Relaxed structures: Hf2FeCo6

Biaxial strain was applied to Hf2FeCo6 in the (010) plane. Positive strain is tensile. Indices refer to the conventional cell of the ordered crystal (C2/m). The atoms and the rest of the lattice relaxed, so that the only stress is the imposed one.

Hf2FeCo6 (C2/m), +1% biaxial strain in the (010) plane, spin-polarized, relaxed in PBEsol (VASP):
{"group": "C2/m", "cell": {"a": 4.681, "b": 7.957, "c": 6.244, "beta": 106.09}, "sites": [["Co", "4e", 0.25, 0.25, 0], ["Co", "8j", 0.1238, 0.1668, 0.3451], ["Fe", "2a", 0, 0, 0], ["Hf", "4i", 0.0995, 0.5, 0.2677]]}

Hf2FeCo6 (C2/m), +2% biaxial strain in the (010) plane, spin-polarized, relaxed in PBEsol (VASP):
{"group": "C2/m", "cell": {"a": 4.727, "b": 7.885, "c": 6.306, "beta": 106.09}, "sites": [["Co", "4e", 0.25, 0.25, 0], ["Co", "8j", 0.1213, 0.1663, 0.345], ["Fe", "2a", 0, 0, 0], ["Hf", "4i", 0.0973, 0.5, 0.267]]}

Hf2FeCo6 (C2/m), +3% biaxial strain in the (010) plane, spin-polarized, relaxed in PBEsol (VASP):
{"group": "C2/m", "cell": {"a": 4.774, "b": 7.816, "c": 6.368, "beta": 106.09}, "sites": [["Co", "4e", 0.25, 0.25, 0], ["Co", "8j", 0.1192, 0.1655, 0.3449], ["Fe", "2a", 0, 0, 0], ["Hf", "4i", 0.0953, 0.5, 0.2661]]}

Hf2FeCo6 (C2/m), +3% biaxial strain in the (010) plane, other dimensions held, spin-polarized, relaxed in PBEsol (VASP):
{"group": "C2/m", "cell": {"a": 4.774, "b": 8.033, "c": 6.368, "beta": 106.09}, "sites": [["Co", "4e", 0.25, 0.25, 0], ["Co", "8j", 0.123, 0.1668, 0.3445], ["Fe", "2a", 0, 0, 0], ["Hf", "4i", 0.0992, 0.5, 0.267]]}
